Relaxed structures from a DFT study of the aqueous equilibrium [Sr(H2O)9]²⁺ ⇌ [Sr(OH)(H2O)7]⁺ + H2O + H⁺

They can include metastable forms and fragments. Learned potentials proposed many of the starting structures.

A dissolved species (16 H, 8 O and 1 Sr atoms, charge +2, singlet), relaxed in B3LYP-D4 in a continuum of water:
25
pbc="F F F"
Sr 0 -0.009 -0.007
O -0.001 0.937 -2.444
O 0.837 -2.487 -0.007
O -1.609 -1.179 1.706
O -2.08 1.547 0.281
O 0.945 2.418 0.348
O -1.783 -1.289 -1.438
O 1.205 0.086 2.313
O 2.506 -0.105 -0.777
H -0.804 1.28 -2.865
H -2.976 1.29 0.014
H 1.657 -2.759 0.433
H 0.626 3.179 -0.161
H 2.824 -0.823 -1.347
H 1.068 -0.616 2.968
H -2.25 -2.073 -1.109
H -1.295 -1.819 2.364
H 0.719 1.487 -2.79
H -2.033 2.502 0.12
H -2.288 -0.661 2.167
H 1.087 2.759 1.244
H -1.686 -1.434 -2.391
H 2.952 0.691 -1.106
H 2.145 0.316 2.386
H 0.232 -3.237 0.099

A dissolved species (18 H, 9 O and 1 Sr atoms, charge +2, singlet), relaxed in B3LYP-D4 in a continuum of water:
28
pbc="F F F"
Sr 0.01 -0.016 0.001
O 1.451 -2.167 -0.574
O 2.531 0.56 -0.792
O -1.436 -1.79 -1.421
O 0.132 0.5 -2.597
O 0.323 2.616 -0.069
O -2.463 0.826 -0.48
O -1.056 -1.814 1.628
O 1.754 -0.07 2.002
O -0.999 1.13 2.215
H 1.372 -3.012 -0.106
H 2.4 -1.967 -0.58
H 2.665 0.977 -1.657
H 3.117 1.045 -0.191
H -1.058 -2.676 -1.527
H -2.358 -1.944 -1.165
H -0.62 0.214 -3.138
H 0.356 1.383 -2.928
H -0.443 3.205 0.011
H 0.862 3.004 -0.775
H -2.769 1.673 -0.121
H -2.834 0.786 -1.374
H -1.141 -2.739 1.352
H -0.823 -1.854 2.568
H 1.426 -0.102 2.914
H 2.521 -0.663 1.99
H -1.837 0.798 2.573
H -1.084 2.095 2.241

A dissolved species (14 H, 7 O and 1 Sr atoms, charge +2, singlet), relaxed in B3LYP-D4 in a continuum of water:
22
pbc="F F F"
Sr 0.047 0.046 -0.047
O 2.462 -0.74 -0.478
O -0.948 2.382 0.409
O -1.257 -0.61 -2.153
O 0.113 -2.49 0.388
O 0.891 0.405 2.348
O -2.269 -0.431 1.019
O 1.108 1.706 -1.714
H 2.868 -1.522 -0.073
H 3.202 -0.157 -0.707
H -0.456 3.214 0.33
H -1.633 2.553 1.074
H -1.907 -1.326 -2.226
H -1.386 -0.063 -2.943
H 0.806 -3.12 0.141
H -0.618 -3.028 0.729
H 1.421 -0.228 2.856
H 0.516 1.012 3.005
H -2.977 -0.891 0.542
H -2.396 -0.671 1.95
H 0.65 2.485 -2.065
H 1.765 1.472 -2.388

A dissolved species (16 H, 8 O and 1 Sr atoms, charge +2, singlet), relaxed in B3LYP-D4 in a continuum of water:
25
pbc="F F F"
Sr -0.1 0.022 -0.042
O 1.407 -1.761 -1.248
O 0.688 1.52 1.976
O 2.016 1.303 -0.874
O -0.776 0.151 -2.571
O -1.791 -1.934 -0.48
O -1.079 2.397 -0.541
O 0.836 -1.655 1.724
O -2.103 0.225 1.631
H 2.251 2.201 -0.594
H 0.71 -1.533 2.677
H -2.203 -2.423 0.25
H -0.771 -0.64 -3.131
H -2.101 0.883 2.344
H 1.59 1.876 1.993
H -1.043 2.811 -1.417
H 1.758 -1.603 -2.137
H 0.816 -2.615 1.588
H 0.502 1.27 2.894
H -0.443 0.862 -3.14
H -0.952 3.126 0.087
H 2.122 -2.21 -0.772
H 2.862 0.864 -1.052
H -1.599 -2.607 -1.151
H -2.596 -0.529 1.987

A dissolved species with 12 outer waters (42 H, 21 O and 1 Sr atoms, charge +2, singlet), relaxed in B3LYP-D4 in a continuum of water:
64
pbc="F F F"
Sr 0.019 0.112 -0.227
O 1.712 -1.997 -0.382
O 2.602 1.142 -0.493
O -1.34 -1.743 -1.691
O 1.202 0.039 -2.622
O -0.083 2.661 -1.185
O -2.55 0.773 -0.922
O -1.186 -1.572 1.452
O 1.435 0.037 2.061
O -1.14 1.716 1.665
H 1.289 -2.773 0.052
H 1.843 -2.265 -1.318
H 2.558 0.868 -1.429
H 3.225 0.524 -0.054
H -0.964 -2.637 -1.854
H -2.183 -1.911 -1.231
H 1.315 -0.855 -3.003
H 0.778 0.607 -3.299
H -0.907 3.092 -0.87
H 0.646 3.194 -0.798
H -2.773 1.704 -0.721
H -2.629 0.669 -1.899
H -2.145 -1.604 1.237
H -1.094 -1.3 2.391
H 0.959 -0.388 2.808
H 2.312 -0.386 1.981
H -1.587 1.215 2.364
H -0.385 2.166 2.117
O 1.662 -2.684 -3.089
H 1.012 -3.384 -2.854
H 2.393 -3.13 -3.542
O -0.283 2.008 -3.832
H -0.202 2.424 -2.939
H -0.085 2.698 -4.482
O -3.585 -1.481 0.147
H -4.536 -1.577 0.298
H -3.439 -0.562 -0.187
O -0.242 -4.285 -1.92
H -0.819 -5.013 -2.193
H -0.148 -4.349 -0.941
O -2.315 0.093 -3.594
H -1.863 -0.651 -3.141
H -1.607 0.743 -3.794
O -0.392 -0.734 3.98
H -0.433 0.162 4.401
H -0.267 -1.365 4.705
O -2.487 3.379 0.025
H -2.981 4.154 0.328
H -2.116 2.934 0.824
O 1.213 2.67 2.735
H 1.548 3.2 1.979
H 1.493 1.746 2.528
O 2.081 3.673 0.26
H 2.476 2.81 -0.019
H 2.731 4.356 0.035
O 3.79 -0.922 0.929
H 3.172 -1.504 0.417
H 4.631 -1.395 1.004
O 0.085 -3.892 0.78
H 0.278 -4.466 1.536
H -0.451 -3.134 1.128
O -0.297 1.817 5
H -1.15 2.276 5.051
H 0.203 2.295 4.307

A dissolved species with 12 outer waters (42 H, 21 O and 1 Sr atoms, charge +2, singlet), relaxed in B3LYP-D4 in a continuum of water:
64
pbc="F F F"
Sr 0.462 -0.724 0.148
O 2.093 -2.834 -0.52
O 2.71 0.043 -1.314
O -0.719 -2.503 -1.417
O -0.159 0.714 -2.013
O 0.767 1.972 0.314
O -2.224 -0.456 0.212
O 0.032 -2.767 1.86
O 2.645 -0.507 1.714
O -0.405 0.13 2.66
H 1.896 -3.64 -0.021
H 3.037 -2.622 -0.331
H 2.474 -0.033 -2.27
H 2.883 0.985 -1.166
H -0.177 -2.792 -2.177
H -1.603 -2.277 -1.777
H -0.969 1.225 -2.229
H 0.293 0.481 -2.846
H 0.682 2.082 -0.649
H 1.703 2.179 0.556
H -2.594 0.453 0.306
H -2.681 -0.845 -0.569
H -0.889 -2.652 2.178
H 0.574 -2.587 2.651
H 2.449 -0.846 2.617
H 3.408 -1.012 1.373
H -1.216 -0.381 2.853
H -0.682 1.074 2.646
O -3.1 2.151 0.402
H -2.451 2.489 1.076
H -3.983 2.367 0.734
O -3.271 -1.652 -2.036
H -4.042 -2.233 -1.971
H -3.494 -0.963 -2.717
O 1.43 -3.023 -3.156
H 1.83 -3.062 -2.252
H 1.741 -3.809 -3.628
O 4.482 -1.605 -0.095
H 5.378 -1.76 -0.424
H 4.065 -0.932 -0.686
O 1.441 -1.35 4.003
H 0.754 -0.685 3.76
H 1.639 -1.216 4.942
O 3.326 2.099 1.198
H 3.479 2.633 1.991
H 3.172 1.179 1.523
O -1.104 2.743 2.092
H -0.38 2.659 1.424
H -0.954 3.582 2.585
O -0.793 5.072 3.546
H -0.039 5.047 4.156
H -0.637 5.859 3.001
O -2.463 2.233 -2.248
H -2.368 3.144 -2.563
H -2.731 2.299 -1.297
O -3.709 0.36 -3.792
H -4.644 0.579 -3.926
H -3.338 1.107 -3.261
O -2.489 -1.788 2.539
H -3.37 -2.04 2.851
H -2.608 -1.353 1.656
O 1.682 -0.396 -3.819
H 1.623 -1.38 -3.74
H 2.133 -0.215 -4.658

A dissolved species with 12 outer waters (38 H, 19 O and 1 Sr atoms, charge +2, singlet), relaxed in B3LYP-D4 in a continuum of water:
58
pbc="F F F"
Sr -0.412 0.892 -0.7
O 1.951 -0.22 -1.313
O -0.383 3.33 0.206
O -2.054 0.625 -2.688
O -0.843 -1.619 -0.142
O 0.966 0.87 1.534
O -2.779 1.072 0.305
O 0.606 2.353 -2.602
H 2.038 -1.104 -0.885
H 2.629 0.35 -0.89
H 0.484 3.728 -0.025
H -0.43 3.317 1.185
H -2.899 0.242 -2.368
H -1.721 -0.026 -3.348
H -1.416 -2.098 -0.788
H -1.211 -1.768 0.76
H 1.122 0.012 2.004
H 0.551 1.48 2.186
H -3.375 0.41 -0.102
H -2.831 0.939 1.28
H 1.272 2.963 -2.216
H 1.073 1.799 -3.256
O -2.276 -2.686 -2.205
H -1.765 -2.325 -2.966
H -2.359 -3.638 -2.36
O -0.869 -1.353 -4.214
H -1.087 -1.478 -5.15
H 0.039 -0.956 -4.197
O -4.099 -0.776 -1.368
H -5.018 -0.9 -1.649
H -3.613 -1.586 -1.646
O 3.255 1.678 0.283
H 2.53 1.43 0.91
H 4.082 1.628 0.786
O -0.585 2.645 2.937
H -0.412 3.076 3.787
H -1.325 2.009 3.091
O 1.331 -1.593 2.628
H 1.979 -1.784 3.347
H 1.622 -2.089 1.83
O 1.52 -0.029 -3.981
H 1.835 -0.199 -3.058
H 2.266 -0.239 -4.562
O 1.684 -2.575 0.064
H 1.848 -3.474 -0.257
H 0.717 -2.401 -0.064
O -2.507 0.696 3.014
H -2.114 -0.213 2.973
H -3.235 0.649 3.651
O -1.368 -1.737 2.573
H -1.725 -2.522 3.015
H -0.389 -1.752 2.736
O 3.072 -2.038 4.705
H 3.107 -2.966 4.985
H 3.994 -1.809 4.508
O 2.14 3.889 -0.882
H 2.69 3.195 -0.442
H 2.698 4.676 -0.957

A dissolved species with 12 outer waters (38 H, 19 O and 1 Sr atoms, charge +2, singlet), relaxed in B3LYP-D4 in a continuum of water:
58
pbc="F F F"
Sr 1.144 0.494 0.476
O 3.533 -0.422 0.098
O -0.04 2.853 0.564
O 0.044 -0.736 -1.556
O 0.829 -2.051 1.11
O 2.291 1.686 2.463
O -0.767 0.381 2.295
O 1.806 1.782 -1.737
H 3.513 -1.404 0.083
H 3.84 -0.182 -0.803
H 0.518 3.546 0.133
H -0.154 3.124 1.499
H -0.671 -1.336 -1.23
H -0.355 -0.101 -2.193
H 1.519 -2.601 0.671
H -0.036 -2.315 0.717
H 2.902 1.265 3.087
H 1.628 2.158 3.011
H -1.637 0.225 1.847
H -0.615 -0.384 2.897
H 1.024 1.754 -2.333
H 2.524 1.289 -2.2
O 1.771 4.362 -0.819
H 1.933 3.509 -1.288
H 1.446 4.971 -1.499
O -0.113 2.791 3.352
H -0.572 3.161 4.12
H -0.529 1.914 3.163
O -0.687 1.482 -2.975
H -1.358 1.821 -2.333
H -1.047 1.632 -3.862
O 2.107 -2.099 -2.692
H 1.292 -1.645 -2.352
H 1.831 -2.6 -3.474
O 0.139 -1.787 3.745
H -0.467 -2.491 4.02
H 0.479 -2.068 2.863
O 3.752 0.088 -2.645
H 3.247 -0.737 -2.846
H 4.429 0.178 -3.331
O -3.295 -4.337 -0.91
H -3.147 -4.606 -1.83
H -3.168 -5.151 -0.396
O -1.652 -2.26 -0.105
H -2.235 -1.528 0.209
H -2.236 -2.999 -0.388
O -2.266 2.19 -0.859
H -1.524 2.546 -0.306
H -2.91 2.91 -0.931
O 2.925 -3.122 -0.29
H 2.679 -2.945 -1.23
H 3.371 -3.982 -0.273
O -2.954 0.009 0.737
H -2.833 0.777 0.132
H -3.871 0.067 1.094
O -5.489 0.057 1.821
H -6.201 0.001 1.163
H -5.687 0.865 2.321
